Relaxed structures from a DFT study of an O vacancy near the interface of amorphous HfO2 on amorphous Al2O3

They can include metastable forms and reference structures, such as a clean host or a free molecule. Learned potentials proposed many of the starting structures, and made any amorphous part.

A periodic cell (Al52Hf40O157), relaxed in r2SCAN:
249
Lattice="11 0 0 0 11 0 0 0 23.3476" pbc="T T T"
Al 3.301 7.134 0.018
O 0.737 4.498 0.179
Hf 0.028 6.545 0.264
Hf 1.176 9.491 0.333
Hf 4.683 2.284 0.432
O 2.4 0.153 0.509
O 3.743 5.426 0.538
O 9.64 3.069 0.55
O 7.073 7.225 0.599
Hf 8.116 1.849 0.795
Hf 4.489 9.984 0.986
Hf 8.012 8.918 1.071
O 1.695 7.599 1.194
O 9.98 8.184 1.154
O 4.395 7.801 1.341
O 8.537 10.968 1.424
O 7.447 4.953 1.562
O 0.967 1.927 1.659
O 6.274 9.78 1.836
Hf 5.338 5.813 1.863
O 4.368 1.12 1.999
O 5.047 3.736 1.952
O 10.162 5.606 2.009
Hf 0.062 3.745 2.178
O 0.813 9.884 2.325
O 7.013 1.745 2.59
O 3.374 9.911 2.648
Hf 2.318 0.719 2.738
O 1.632 4.408 3.062
Hf 2.86 7.972 3.084
Hf 10.621 8.366 3.136
O 8.425 9.038 3.16
Hf 8.417 5.252 3.308
O 3.883 6.261 3.334
Hf 7.364 10.882 3.366
O 9.528 3.47 3.547
O 6.589 6.45 3.48
Hf 5.269 2.611 3.657
O 1.125 7.206 3.727
O 3.458 1.817 4.127
O 9.396 6.954 4.165
O 7.074 3.954 4.331
O 1.236 0.855 4.431
O 8.951 0.559 4.469
O 4.506 4.21 4.612
Hf 2.61 5.125 4.624
Hf 7.452 7.919 4.73
O 6.343 9.739 4.725
O 3.201 8.5 4.967
O 10.736 9.162 4.978
O 6.44 1.544 5.14
Hf 8.373 2.504 5.06
Hf 10.748 0.108 5.481
O 1.887 3.49 5.569
Hf 5.718 5.531 5.644
O 7.743 6.032 5.745
O 5.741 7.56 5.85
O 1.34 6.038 6.049
Hf 4.633 9.265 6.019
O 4.167 0.246 6.07
Hf 2.617 1.609 6.091
O 10.062 5.078 6.118
Hf 10.547 7.169 6.058
O 10.275 2.076 6.185
O 8.556 8.598 6.22
O 3.818 5.816 6.498
O 1.41 0.01 6.814
O 8.095 3.175 6.912
O 4.331 2.802 6.981
Hf 0.634 4.118 7.022
Hf 5.64 1.227 7.179
O 0.923 8.202 7.303
O 9.899 10.617 7.413
O 7.723 0.817 7.489
O 6.284 5.008 7.528
Hf 8.431 5.112 7.481
Hf 7.921 9.826 7.582
Hf 2.556 6.943 7.664
O 5.878 10.103 7.678
O 1.605 2.415 7.835
O 9.608 6.922 7.84
O 3.705 8.682 7.843
Hf 9.417 1.79 8.085
O 10.069 3.797 8.416
O 1.498 5.322 8.406
Hf 0.652 9.929 8.355
Hf 4.86 4.036 8.593
O 3.879 0.78 8.655
O 5.996 2.368 8.9
O 4.115 5.903 9.296
O -0.001 0.814 9.366
O 8.402 9.229 9.366
Hf 4.299 9.919 9.416
O 8.39 5.479 9.535
Hf 2.225 1.651 9.611
O 3.186 3.513 9.688
O 2.134 10.335 9.737
O 2.207 7.306 9.916
Hf 9.445 7.323 9.853
O 10.995 8.689 9.915
O 8.855 2.179 9.994
O 5.811 8.447 10.012
Hf 2.178 5.235 10.299
O 5.884 10.945 10.403
Hf 9.591 4.044 10.518
O 0.785 3.78 10.557
Hf 5.616 1.901 10.848
O 5.629 3.994 10.779
Hf 4.565 7.121 10.864
O 10.553 6.043 10.996
Hf 7.269 9.599 11.064
O 3.738 1.486 11.236
O 3.651 8.939 11.219
Hf 10.217 0.829 11.287
Hf 1.537 8.876 11.339
O 8.397 7.856 11.487
O 1.305 1.441 11.585
O 8.281 0.255 11.764
O 8.269 4.431 12.045
O 3.22 5.955 12
O 6.163 6.49 12.027
O 10.179 2.68 12.119
Al 6.534 4.742 12.052
O 0.005 10.111 12.108
Al 0.888 3.169 12.228
Al 2.764 1.208 12.726
O 6.512 2.072 12.661
Al 10.761 6.268 12.759
O 1.127 7.446 12.821
Al 7.511 7.32 12.973
O 6.872 9.088 13
O 0.658 4.771 13.101
O 2.152 10.457 13.234
Al 8.155 1.322 13.318
O 2.274 2.919 13.345
O 4.278 0.637 13.634
O 9.093 6.327 13.557
Al 2.755 6.609 13.621
O 9.834 0.714 13.705
O 6.603 4.587 13.848
Al 0.357 10.663 13.874
Al 8.39 4.539 13.976
O 3.549 8.195 13.987
Al 5.666 1.535 14.145
O 8.653 2.803 14.298
Al 3.608 10.02 14.275
O 7.045 0.464 14.512
O 4.399 5.852 14.458
Al 1.55 4.106 14.68
O 6.78 7.316 14.745
Al 6.846 9.701 14.67
O 0.896 1.213 14.846
Al 10.251 2.124 14.899
Al 4.901 7.524 15.004
Al 5.407 4.593 15.127
O 1.973 5.858 15.078
O 10.842 9.65 15.236
O 5.19 9.476 15.285
O 5.337 2.756 15.382
O 10.854 3.821 15.354
O 8.222 9.22 15.683
O 8.455 5.201 15.802
O 3.124 10.849 15.798
Al 8.214 7.34 15.906
Al 2.196 1.371 16.021
O 2.437 3.211 15.971
O 9.98 7.111 16.224
O 9.741 1.244 16.353
Al 10.261 5.211 16.423
Al 9.356 10.448 16.392
Al 0.081 8.471 16.53
O 4.246 7.296 16.657
O 5.882 4.945 16.846
Al 2.35 6.301 16.823
Al 5.644 2.324 17.129
Al 4.316 10.334 17.071
O 1.655 7.972 17.189
Al 7.622 4.745 17.336
O 0.744 5.562 17.329
O 5.483 0.63 17.426
O 7.362 2.882 17.456
O 7.343 7.161 17.478
Al 8.681 1.728 17.629
O 8.106 0.073 17.697
O 2.403 1.554 17.732
O 10.393 9.726 17.665
Al 2.583 3.359 17.79
Al 5.567 7.567 17.795
O 9.614 4.434 17.98
O 3.155 5.169 17.965
O 5.468 9.281 18.013
O 4.468 3.147 18.121
O 2.968 10.187 18.298
Al 4.876 4.89 18.439
Al 6.766 10.362 18.596
Al 2.132 8.746 18.716
O 1.127 3.517 18.929
Al 0.205 5.074 18.972
O 7.602 5.191 19.093
O 5.281 6.523 19.144
O 9.407 2.082 19.234
Al 2.677 0.721 19.343
Al 7.983 7.068 19.267
Al 10.725 10.413 19.275
O 7.588 8.945 19.445
O 9.694 6.954 19.543
O 0.839 0.742 19.633
Al 8.771 3.923 19.595
O 0.699 9.033 19.732
O 3.04 7.923 19.95
O 1.078 6.254 19.993
O 6.661 0.439 20.107
Al 0.304 2.412 20.059
O 5.213 4.349 20.225
O 9.444 10.781 20.41
Al 8.24 1.251 20.521
Al 3.707 3.031 20.454
Al 10.998 7.589 20.478
O 10.268 4.124 20.559
O 7.704 2.986 20.678
O 3.654 10.717 20.676
Al 2.673 6.281 20.787
Al 5.692 6.069 20.914
O 7.194 7.053 20.957
O 2.882 4.487 21.163
Al 7.188 8.79 21.152
Al 3.912 8.917 21.156
Al 5.233 0.315 21.286
O 4.944 2.22 21.5
Al 6.281 3.465 21.542
O 5.593 9.399 21.511
O 4.293 6.921 21.706
O 0.409 2.393 21.892
O 0.053 8.103 22.196
Al 9.504 10.639 22.167
O 8.484 1.067 22.287
O 6.426 5.076 22.287
Al 10.371 3.858 22.419
O 1.913 6.349 22.448
O 8.316 9.339 22.425
O 9.428 5.515 22.703
O 3.099 8.939 22.805
Al 2.476 4.548 22.923
O 0.05 10.951 22.901
O 5.231 0.38 23.08
Al 1.306 1.528 23.249
O 6.605 2.749 23.238
O 2.794 2.771 23.224
Al 7.743 5.703 23.295

A periodic cell (Al52Hf40O157, charge +1, net moment 1 μB), relaxed in r2SCAN:
249
Lattice="11 0 0 0 11 0 0 0 23.3476" pbc="T T T"
Al 3.311 7.132 0.001
O 0.759 4.489 0.159
Hf 0.05 6.537 0.267
Hf 1.177 9.48 0.337
Hf 4.659 2.291 0.434
O 2.397 0.145 0.513
O 9.647 3.07 0.543
O 3.766 5.41 0.49
O 7.128 7.232 0.613
Hf 8.117 1.861 0.811
Hf 4.495 9.991 0.973
O 10.031 8.214 1.144
Hf 8.04 8.932 1.075
O 1.74 7.582 1.151
O 4.414 7.804 1.312
O 8.569 10.991 1.421
O 7.458 4.929 1.57
O 0.977 1.927 1.655
O 6.296 9.814 1.791
Hf 5.332 5.803 1.862
O 4.366 1.129 1.985
O 5.039 3.733 1.95
O 10.171 5.612 1.996
Hf 0.066 3.744 2.179
O 0.857 9.856 2.339
O 7.006 1.747 2.588
O 3.409 9.916 2.644
Hf 2.318 0.709 2.743
O 1.633 4.402 3.057
Hf 2.869 7.98 3.069
Hf 10.627 8.354 3.152
O 8.425 9.04 3.155
Hf 8.413 5.246 3.322
O 3.877 6.259 3.307
Hf 7.362 10.887 3.373
O 9.532 3.469 3.547
O 6.588 6.446 3.473
Hf 5.266 2.615 3.666
O 1.139 7.19 3.685
O 3.46 1.812 4.125
O 9.395 6.95 4.166
O 7.074 3.951 4.336
O 1.232 0.854 4.431
O 8.949 0.559 4.471
O 4.499 4.217 4.608
Hf 2.596 5.141 4.621
Hf 7.44 7.918 4.725
O 6.327 9.735 4.705
O 3.191 8.5 4.954
O 10.743 9.156 4.981
O 6.441 1.536 5.136
Hf 8.372 2.503 5.068
Hf 10.746 0.106 5.486
O 1.887 3.498 5.57
Hf 5.703 5.534 5.655
O 7.73 6.034 5.751
O 5.734 7.565 5.847
O 1.31 6.045 6.04
Hf 4.619 9.265 6.014
O 4.163 0.247 6.069
Hf 2.614 1.613 6.094
O 10.038 5.076 6.132
Hf 10.507 7.169 6.08
O 10.267 2.077 6.192
O 8.551 8.601 6.211
O 3.796 5.844 6.471
O 1.404 0.01 6.818
O 8.078 3.168 6.922
O 4.332 2.803 6.992
Hf 0.619 4.114 7.018
Hf 5.635 1.222 7.185
O 0.896 8.199 7.31
O 9.891 10.613 7.414
O 7.714 0.809 7.496
O 6.263 5.006 7.536
Hf 8.409 5.105 7.494
Hf 7.913 9.819 7.588
Hf 2.532 6.946 7.653
O 5.87 10.094 7.676
O 1.595 2.414 7.834
O 3.687 8.682 7.837
O 9.571 6.925 7.855
Hf 9.405 1.788 8.093
O 10.054 3.796 8.424
O 1.489 5.319 8.399
Hf 0.64 9.929 8.357
O 3.864 0.767 8.649
Hf 4.861 4.019 8.621
O 5.988 2.347 8.922
O 4.11 5.892 9.304
O 10.986 0.812 9.37
O 8.39 9.237 9.38
Hf 4.285 9.909 9.414
O 8.371 5.472 9.549
Hf 2.221 1.644 9.604
O 3.168 3.508 9.69
O 2.121 10.329 9.744
O 2.194 7.303 9.914
Hf 9.424 7.325 9.866
O 10.978 8.687 9.918
O 8.844 2.175 10.005
O 5.802 8.44 10.018
Hf 2.17 5.234 10.291
O 5.865 10.934 10.41
Hf 9.576 4.045 10.526
O 0.762 3.796 10.564
O 5.62 3.979 10.796
Hf 5.624 1.886 10.876
Hf 4.557 7.114 10.866
O 10.524 6.05 11.014
Hf 7.253 9.6 11.074
O 3.738 1.487 11.236
O 3.638 8.929 11.223
Hf 10.204 0.829 11.288
Hf 1.523 8.872 11.33
O 8.375 7.857 11.501
O 1.298 1.447 11.581
O 8.263 0.26 11.781
O 3.206 5.954 12.007
O 6.144 6.479 12.047
O 10.166 2.673 12.132
O 8.255 4.43 12.068
Al 6.518 4.733 12.07
O 10.996 10.114 12.112
Al 0.874 3.17 12.225
Al 2.759 1.212 12.719
O 6.499 2.075 12.704
Al 10.743 6.272 12.771
O 1.116 7.448 12.834
Al 7.491 7.319 12.98
O 6.847 9.087 13.015
O 0.633 4.768 13.109
O 2.146 10.464 13.234
Al 8.145 1.319 13.338
O 2.26 2.92 13.351
O 4.275 0.645 13.64
O 9.072 6.335 13.585
Al 2.73 6.622 13.613
O 9.823 0.706 13.73
O 6.584 4.565 13.873
Al 0.353 10.662 13.874
Al 8.376 4.529 13.983
O 3.551 8.196 14.002
Al 5.656 1.536 14.19
O 8.645 2.798 14.322
Al 3.599 10.026 14.265
O 7.038 0.464 14.546
O 4.382 5.841 14.49
Al 1.535 4.103 14.664
Al 6.844 9.7 14.682
O 6.762 7.31 14.757
O 0.895 1.209 14.866
Al 10.248 2.118 14.906
Al 4.896 7.511 15.011
Al 5.384 4.574 15.139
O 1.958 5.852 15.067
O 10.837 9.646 15.235
O 5.183 9.495 15.318
O 10.853 3.81 15.36
O 5.293 2.747 15.452
O 8.228 9.205 15.681
O 8.442 5.187 15.818
O 3.127 10.862 15.791
Al 8.218 7.321 15.892
Al 2.207 1.37 16.022
O 2.428 3.211 15.978
O 9.985 7.082 16.237
O 9.757 1.25 16.374
Al 10.263 5.188 16.43
Al 9.356 10.451 16.379
Al 0.063 8.46 16.518
O 4.265 7.303 16.674
Al 2.337 6.283 16.794
O 5.856 4.868 16.888
Al 4.351 10.317 17.019
Al 5.606 2.362 17.217
O 1.629 7.927 17.164
Al 7.622 4.733 17.35
O 0.768 5.49 17.332
O 5.429 0.668 17.471
O 7.346 2.878 17.52
O 7.343 7.156 17.47
Al 8.682 1.732 17.637
O 8.098 0.082 17.676
O 10.385 9.718 17.662
O 2.471 1.572 17.753
Al 2.523 3.401 17.769
Al 5.59 7.605 17.797
O 3.182 5.162 17.924
O 9.629 4.403 17.986
O 5.489 9.311 18.019
O 2.946 10.111 18.218
O 4.422 3.142 18.373
Al 4.893 4.969 18.451
Al 6.789 10.372 18.604
Al 2.116 8.681 18.685
O 1.173 3.491 18.984
Al 0.214 5.059 18.992
O 7.625 5.213 19.089
Al 2.637 0.563 19.24
O 9.435 2.076 19.244
O 5.292 6.575 19.153
Al 8.011 7.082 19.257
Al 10.716 10.39 19.274
O 7.631 8.96 19.43
O 9.724 6.931 19.528
O 0.859 0.725 19.612
Al 8.782 3.945 19.6
O 0.709 9.02 19.718
O 3.058 7.931 19.932
O 1.116 6.263 19.956
O 6.691 0.459 20.095
Al 0.258 2.387 20.053
O 5.31 4.435 20.241
Al 3.919 3.186 20.308
O 9.464 10.795 20.423
Al 8.258 1.264 20.534
O 10.29 4.135 20.548
Al 0.016 7.574 20.478
O 3.654 10.779 20.589
O 7.737 3.004 20.688
Al 2.704 6.296 20.766
Al 5.74 6.116 20.944
O 7.229 7.086 20.949
O 2.934 4.48 21.079
Al 7.208 8.823 21.137
Al 3.919 8.931 21.133
Al 5.241 0.345 21.244
O 4.97 2.24 21.38
O 5.595 9.436 21.438
Al 6.333 3.486 21.576
O 4.315 6.943 21.695
O 0.406 2.376 21.873
O 0.071 8.085 22.186
Al 9.506 10.659 22.186
O 8.485 1.083 22.294
O 6.47 5.102 22.309
Al 10.385 3.858 22.419
O 1.938 6.321 22.407
O 8.318 9.36 22.422
O 9.452 5.511 22.695
O 3.106 8.953 22.768
Al 2.494 4.535 22.869
O 0.06 10.951 22.903
O 5.168 0.401 23.027
Al 1.3 1.516 23.25
O 6.581 2.728 23.225
O 2.791 2.759 23.17
Al 7.785 5.704 23.331

A periodic cell (Al52Hf40O157), relaxed in r2SCAN:
249
Lattice="11 0 0 0 11 0 0 0 23.3476" pbc="T T T"
Al 3.307 7.163 0.025
O 0.756 4.524 0.165
Hf 0.042 6.563 0.244
Hf 1.196 9.507 0.344
Hf 4.702 2.276 0.449
O 2.428 0.17 0.542
O 9.682 3.072 0.491
O 3.751 5.457 0.544
O 7.123 7.269 0.591
Hf 8.164 1.851 0.787
Hf 4.52 9.987 0.993
O 10.053 8.237 1.149
Hf 8.068 8.948 1.084
O 1.745 7.617 1.172
O 4.424 7.828 1.332
O 8.586 10.99 1.455
O 7.47 4.979 1.563
O 0.989 1.94 1.698
O 6.317 9.813 1.816
Hf 5.354 5.814 1.853
O 4.415 1.132 2.021
O 5.065 3.75 1.952
O 10.182 5.646 2.012
Hf 0.074 3.777 2.153
O 0.873 9.873 2.351
O 7.057 1.769 2.601
O 3.43 9.929 2.669
Hf 2.349 0.723 2.768
O 1.64 4.419 3.053
Hf 2.889 7.991 3.078
Hf 10.655 8.35 3.149
O 8.45 9.043 3.166
Hf 8.43 5.268 3.309
O 3.904 6.277 3.328
Hf 7.385 10.902 3.369
O 9.54 3.484 3.524
O 6.603 6.467 3.477
Hf 5.29 2.63 3.664
O 1.166 7.189 3.704
O 3.476 1.835 4.137
O 9.413 6.962 4.178
O 7.086 3.972 4.331
O 8.967 0.566 4.48
O 1.26 0.855 4.452
O 4.509 4.226 4.61
Hf 2.604 5.154 4.614
Hf 7.458 7.933 4.729
O 6.353 9.752 4.721
Hf 8.389 2.518 5.049
O 3.201 8.514 4.968
O 10.764 9.162 4.98
O 6.453 1.556 5.141
Hf 10.761 0.11 5.489
O 1.896 3.512 5.571
Hf 5.713 5.551 5.642
O 7.739 6.052 5.755
O 5.746 7.581 5.851
O 1.323 6.053 6.046
Hf 4.633 9.28 6.018
O 4.172 0.26 6.07
Hf 2.624 1.629 6.104
O 10.049 5.086 6.123
Hf 10.522 7.181 6.082
O 10.281 2.089 6.183
O 8.57 8.609 6.22
O 3.809 5.853 6.475
O 1.412 0.021 6.834
O 8.092 3.178 6.906
O 4.334 2.813 6.989
Hf 0.628 4.131 7.016
Hf 5.646 1.237 7.179
O 0.909 8.209 7.314
O 9.897 10.624 7.411
O 7.723 0.822 7.498
O 6.27 5.011 7.523
Hf 8.416 5.114 7.484
Hf 7.918 9.833 7.583
Hf 2.547 6.956 7.656
O 5.875 10.114 7.678
O 1.594 2.432 7.835
O 3.696 8.696 7.838
O 9.588 6.928 7.855
Hf 9.416 1.8 8.083
O 10.06 3.809 8.417
O 1.489 5.338 8.404
Hf 0.641 9.936 8.365
Hf 4.865 4.035 8.612
O 3.858 0.787 8.651
O 5.991 2.361 8.913
O 4.11 5.905 9.295
O 10.985 0.821 9.368
O 8.388 9.243 9.373
Hf 4.277 9.929 9.417
O 8.368 5.484 9.537
Hf 2.208 1.658 9.609
O 3.174 3.518 9.683
O 2.119 10.343 9.746
O 2.218 7.316 9.926
Hf 9.425 7.332 9.866
O 10.985 8.685 9.919
O 8.842 2.185 9.989
O 5.79 8.454 10.01
Hf 2.174 5.239 10.294
O 5.855 10.948 10.409
Hf 9.574 4.054 10.517
O 0.773 3.795 10.556
O 5.615 3.993 10.779
Hf 5.603 1.9 10.865
Hf 4.536 7.135 10.864
O 10.525 6.051 11.007
Hf 7.242 9.604 11.067
O 3.72 1.499 11.238
O 3.637 8.957 11.231
Hf 10.186 0.84 11.29
Hf 1.519 8.888 11.35
O 8.369 7.865 11.495
O 1.282 1.45 11.581
O 8.242 0.272 11.764
O 8.246 4.439 12.044
O 3.205 5.951 12.007
O 6.135 6.497 12.025
O 10.156 2.694 12.108
Al 6.513 4.752 12.051
O 10.974 10.113 12.1
Al 0.863 3.176 12.223
Al 2.74 1.212 12.719
O 6.472 2.082 12.687
Al 10.742 6.274 12.768
O 1.114 7.448 12.828
Al 7.48 7.326 12.978
O 6.832 9.092 13.002
O 0.63 4.77 13.104
O 2.122 10.457 13.205
Al 8.121 1.331 13.323
O 2.239 2.912 13.353
O 4.244 0.641 13.643
O 9.068 6.337 13.565
Al 2.739 6.609 13.627
O 9.818 0.726 13.681
O 6.58 4.598 13.847
Al 0.331 10.664 13.868
Al 8.369 4.543 13.971
O 3.536 8.198 13.993
Al 5.624 1.544 14.178
O 8.631 2.809 14.291
Al 3.568 10.018 14.252
O 7.018 0.473 14.521
O 4.366 5.87 14.479
Al 1.518 4.086 14.674
O 6.751 7.301 14.745
Al 6.837 9.708 14.671
O 0.864 1.196 14.879
Al 10.219 2.113 14.91
Al 4.891 7.533 15.017
Al 5.384 4.616 15.123
O 1.943 5.837 15.074
O 10.822 9.627 15.211
O 5.176 9.497 15.294
O 5.225 2.806 15.365
O 10.833 3.803 15.351
O 8.231 9.173 15.625
O 8.428 5.202 15.795
O 3.059 10.794 15.777
Al 8.212 7.292 15.89
Al 2.188 1.334 16.033
O 2.405 3.188 15.978
O 9.986 7.08 16.226
O 9.647 1.21 16.318
Al 10.249 5.179 16.443
Al 9.333 10.413 16.358
Al 0.064 8.46 16.516
O 4.296 7.355 16.682
Al 2.278 6.256 16.814
O 5.85 4.907 16.868
Al 4.364 10.279 16.975
Al 5.517 2.383 17.122
O 1.63 7.922 17.158
O 5.303 0.713 17.294
O 7.251 2.851 17.337
Al 7.627 4.667 17.327
O 0.733 5.488 17.362
O 7.365 7.158 17.488
Al 8.509 1.651 17.556
O 10.398 9.743 17.643
O 8.017 10.969 17.604
O 2.467 1.549 17.75
Al 2.553 3.394 17.765
Al 5.614 7.603 17.81
O 9.589 4.385 17.947
O 3.195 5.178 17.901
O 5.545 9.325 18.024
O 3.002 10.073 18.209
O 4.412 3.149 18.335
Al 4.901 4.948 18.458
Al 2.139 8.666 18.683
Al 6.889 10.237 18.7
O 1.205 3.54 18.975
Al 0.16 5.034 19.044
O 9.132 2.052 19.121
O 7.604 5.119 19.075
Al 2.771 0.532 19.235
O 5.32 6.563 19.172
Al 8.013 6.97 19.274
Al 10.77 10.429 19.253
O 9.732 6.896 19.51
O 7.671 8.859 19.516
Al 8.813 3.834 19.587
O 0.985 0.65 19.656
O 0.708 9.003 19.678
O 3.071 7.922 19.947
O 1.119 6.26 19.965
O 6.718 0.421 20.092
Al 1.228 2.326 20.256
O 5.276 4.398 20.261
Al 3.841 3.101 20.376
O 9.5 10.803 20.388
Al 8.278 1.283 20.518
Al 0.013 7.574 20.452
O 10.246 4.251 20.555
O 3.77 10.704 20.571
O 7.792 3.03 20.828
Al 2.688 6.301 20.788
Al 5.709 6.073 20.963
O 7.255 6.975 21.003
O 2.937 4.501 21.149
Al 3.973 8.897 21.147
Al 7.251 8.713 21.218
Al 5.308 0.307 21.269
O 5.002 2.21 21.417
O 5.659 9.378 21.513
Al 6.327 3.479 21.597
O 4.318 6.953 21.718
O 0.551 2.44 21.912
Al 9.556 10.64 22.136
O 0.075 8.111 22.167
O 8.49 1.026 22.295
Al 10.396 3.881 22.344
O 6.382 5.085 22.38
O 1.937 6.359 22.435
O 8.39 9.327 22.432
O 9.445 5.555 22.723
O 3.124 8.975 22.781
Al 2.505 4.566 22.925
O 0.083 10.98 22.909
O 5.207 0.38 23.052
Al 1.346 1.554 23.31
O 6.61 2.722 23.264
O 2.835 2.802 23.263
Al 7.762 5.735 23.296

A periodic cell (Al52Hf40O157, charge +2), relaxed in r2SCAN:
249
Lattice="11 0 0 0 11 0 0 0 23.3476" pbc="T T T"
O 6.644 2.784 0
Al 7.84 5.712 0.083
Al 3.279 7.053 0.059
O 0.78 4.456 0.164
Hf 0.061 6.488 0.304
Hf 1.135 9.435 0.323
Hf 4.69 2.291 0.435
O 2.361 0.08 0.49
O 3.781 5.34 0.487
O 9.673 3.074 0.572
O 7.122 7.22 0.676
Hf 8.157 1.863 0.875
Hf 4.454 10.007 0.965
O 1.755 7.531 1.129
O 10.013 8.199 1.122
Hf 8.017 8.935 1.053
O 4.399 7.774 1.318
O 8.595 10.972 1.419
O 7.467 4.922 1.635
O 0.972 1.897 1.658
O 6.278 9.846 1.733
O 4.368 1.06 1.932
Hf 5.325 5.786 1.901
O 5.032 3.71 1.987
O 10.183 5.595 2.014
Hf 0.069 3.72 2.203
O 0.838 9.811 2.321
O 7.01 1.728 2.625
Hf 2.31 0.687 2.744
O 3.385 9.894 2.653
O 1.639 4.387 3.062
Hf 2.842 7.968 3.087
Hf 10.585 8.35 3.149
O 8.38 9.015 3.141
O 3.849 6.241 3.313
Hf 8.404 5.221 3.394
Hf 7.339 10.858 3.382
O 6.548 6.412 3.517
O 9.522 3.438 3.56
Hf 5.271 2.608 3.699
O 1.101 7.189 3.664
O 3.46 1.789 4.102
O 9.37 6.943 4.172
O 1.222 0.834 4.424
O 7.062 3.921 4.367
O 8.927 0.523 4.482
O 4.491 4.204 4.631
Hf 2.588 5.12 4.637
Hf 7.411 7.904 4.734
O 6.284 9.709 4.683
O 3.166 8.464 4.975
O 10.719 9.147 4.976
Hf 8.357 2.466 5.086
O 6.428 1.508 5.163
Hf 10.732 0.092 5.488
O 1.868 3.476 5.568
Hf 5.684 5.527 5.678
O 7.72 6.011 5.748
O 5.725 7.558 5.881
O 1.289 6.036 6.032
Hf 4.594 9.253 6.024
O 4.148 0.236 6.069
Hf 2.601 1.597 6.09
O 10.02 5.06 6.126
Hf 10.483 7.156 6.08
O 10.249 2.058 6.197
O 8.528 8.592 6.21
O 3.778 5.83 6.486
O 1.392 0 6.813
O 8.062 3.15 6.933
O 4.314 2.792 7.002
Hf 0.602 4.096 7.019
Hf 5.615 1.208 7.207
O 0.867 8.192 7.303
O 9.875 10.6 7.409
O 7.695 0.798 7.527
Hf 8.395 5.087 7.502
O 6.251 4.996 7.554
Hf 7.898 9.809 7.594
Hf 2.499 6.944 7.65
O 5.854 10.077 7.674
O 1.588 2.397 7.833
O 3.667 8.671 7.846
O 9.55 6.909 7.855
Hf 9.387 1.783 8.105
O 10.036 3.792 8.427
O 1.497 5.288 8.387
Hf 0.621 9.923 8.35
O 3.862 0.748 8.646
Hf 4.837 4.011 8.631
O 5.967 2.35 8.938
O 4.098 5.883 9.33
O 10.965 0.804 9.364
O 8.374 9.235 9.386
Hf 4.284 9.891 9.42
Hf 2.228 1.627 9.595
O 8.351 5.463 9.56
O 3.149 3.496 9.715
O 2.108 10.322 9.74
O 2.123 7.289 9.883
Hf 9.398 7.328 9.864
O 10.945 8.703 9.915
O 8.831 2.182 10.022
O 5.804 8.433 10.031
Hf 2.15 5.242 10.293
O 5.867 10.932 10.408
Hf 9.551 4.053 10.54
O 0.713 3.829 10.563
O 5.616 3.975 10.831
Hf 5.63 1.883 10.894
Hf 4.579 7.092 10.881
O 10.483 6.074 11.028
Hf 7.251 9.607 11.084
O 3.749 1.452 11.24
O 3.62 8.894 11.202
Hf 10.201 0.828 11.278
Hf 1.507 8.87 11.3
O 8.359 7.857 11.508
O 1.294 1.462 11.558
O 8.268 0.258 11.8
O 3.177 5.991 12.009
O 8.262 4.451 12.117
Al 6.514 4.721 12.111
O 6.14 6.468 12.081
O 10.998 10.128 12.114
O 10.156 2.652 12.164
Al 0.852 3.181 12.203
Al 2.744 1.239 12.71
O 6.5 2.066 12.731
Al 10.705 6.311 12.775
O 1.085 7.48 12.834
Al 7.48 7.332 12.989
O 6.831 9.091 13.023
O 0.599 4.803 13.091
O 2.158 10.472 13.228
O 2.264 2.98 13.285
Al 8.146 1.298 13.366
O 9.05 6.391 13.643
Al 2.679 6.686 13.591
O 4.223 0.718 13.718
O 9.801 0.663 13.801
O 6.577 4.555 13.916
Al 0.366 10.658 13.868
Al 8.368 4.517 14.02
O 3.544 8.219 14.003
Al 5.662 1.546 14.225
Al 3.586 10.052 14.282
O 8.646 2.785 14.353
O 4.368 5.835 14.508
O 7.029 0.45 14.569
Al 1.529 4.178 14.585
Al 6.856 9.679 14.699
O 0.939 1.248 14.778
O 6.75 7.335 14.778
Al 10.267 2.116 14.895
Al 4.886 7.505 14.985
O 1.93 5.931 15.061
Al 5.359 4.564 15.171
O 10.867 3.818 15.342
O 5.17 9.516 15.313
O 10.903 9.65 15.264
O 5.305 2.739 15.508
O 8.28 9.188 15.664
O 8.47 5.197 15.838
Al 2.275 1.469 15.894
O 2.467 3.316 15.855
Al 8.278 7.292 15.852
O 3.103 10.865 15.85
O 10.059 7.042 16.282
O 9.858 1.276 16.41
Al 10.31 5.17 16.439
Al 9.399 10.468 16.361
Al 0.093 8.458 16.546
O 4.225 7.306 16.657
Al 2.463 6.33 16.771
O 5.848 4.899 16.908
Al 4.384 10.302 17
O 1.635 7.898 17.248
Al 5.65 2.366 17.269
O 0.91 5.278 17.325
Al 7.604 4.835 17.374
O 7.376 7.119 17.449
O 5.473 0.646 17.477
O 7.391 2.936 17.539
O 8.111 0.129 17.609
O 2.37 1.756 17.622
Al 8.718 1.77 17.616
Al 2.197 3.632 17.615
O 10.378 9.697 17.676
Al 5.601 7.563 17.756
O 3.224 5.146 17.934
O 5.516 9.277 17.946
O 9.671 4.471 18.031
O 3.015 10.136 18.36
O 4.55 3.097 18.477
Al 4.912 4.914 18.497
Al 6.757 10.451 18.506
Al 2.133 8.684 18.752
Al 2.476 0.691 18.977
Al 0.191 5.012 19.033
O 1.15 3.456 19.071
O 7.641 5.275 19.136
O 5.289 6.567 19.131
O 9.418 2.107 19.252
Al 8.021 7.185 19.251
O 7.646 9.068 19.34
Al 10.664 10.361 19.292
O 0.79 0.737 19.531
Al 8.764 3.978 19.617
O 9.713 7.028 19.558
O 0.728 9.043 19.769
O 1.08 6.228 19.947
O 3.044 7.818 19.949
O 6.676 0.533 20.057
Al 0.17 2.367 20.077
O 3.615 1.178 20.211
Al 4.071 3.064 20.291
O 5.367 4.454 20.282
Al 8.241 1.304 20.55
Al 0.03 7.575 20.508
O 9.442 10.826 20.451
O 10.27 4.142 20.58
O 7.764 3.04 20.729
Al 2.676 6.128 20.714
Al 5.841 6.09 20.901
O 7.151 7.262 20.895
O 2.95 4.331 21.022
Al 7.095 9.007 21.005
O 5.359 9.596 21.044
Al 5.139 0.55 21.116
Al 4.026 8.5 21.225
O 5.1 2.399 21.57
Al 6.434 3.555 21.692
O 4.397 6.835 21.721
O 0.386 2.341 21.879
O 0.107 8.042 22.213
Al 9.435 10.684 22.22
O 8.463 1.132 22.316
O 6.605 5.177 22.306
Al 10.389 3.842 22.44
O 1.986 6.238 22.367
O 8.151 9.441 22.387
O 9.472 5.506 22.725
O 3.136 8.891 22.722
Al 2.514 4.455 22.85
O 5.03 0.359 22.894
O 0.016 10.911 22.905
O 2.795 2.694 23.181
Al 1.29 1.481 23.258
